Relaxed surfaces of B3O2F5 (P21)

Miller indices refer to the conventional cell with roughly a = 4.6 Å, b = 4.1 Å, c = 13.1 Å, beta = 90.5°. A slab's termination, or an adsorbate's site, needn't be the most stable one. Unless it was free, the lattice is the bulk crystal's, which may come from another functional.

A (001) slab (6 B, 10 F and 4 O atoms), relaxed in r2SCAN with the first 7 atoms held:
20
Lattice="4.1363 0 0 0 4.6128 0 0 0 23.01" pbc="T T F"
B 2.127 0.428 9.16
B 0.055 1.88 9.158
F 1.901 0.072 10.424
F 3.948 2.234 10.416
F 1.645 2.624 12.684
F 0.12 4.32 12.704
B 1.158 3.713 13.226
F 1.888 2.379 6.596
F 3.966 4.541 6.592
B 2.125 2.733 7.857
B 0.057 4.187 7.854
O 3.571 2.861 8.184
O 1.502 4.058 8.192
O 3.57 0.554 8.824
O 1.502 1.752 8.83
F 1.745 4.23 14.292
F 3.818 2.339 14.798
B 3.227 2.845 15.868
F 2.204 2.218 16.396
F 3.698 3.939 16.413

A (001) slab (6 B, 10 F and 4 O atoms), relaxed in r2SCAN:
20
Lattice="4.1363 0 0 0 4.6128 0 0 0 24.7479" pbc="T T F"
F 3.675 0.133 6.628
B 3.162 0.728 7.677
F 3.676 1.857 8.109
F 2.119 0.206 8.283
F 1.933 2.378 10.464
F 4.018 4.54 10.458
B 2.175 2.733 11.723
B 0.109 4.185 11.722
O 3.622 2.86 12.05
O 1.553 4.059 12.058
O 3.621 0.554 12.689
O 1.554 1.753 12.698
B 2.177 0.428 13.025
B 0.107 1.88 13.025
F 1.95 0.072 14.29
F 4.001 2.234 14.284
F 0.051 4.407 16.465
F 1.608 2.756 16.639
B 1.094 3.884 17.071
F 1.607 4.48 18.12
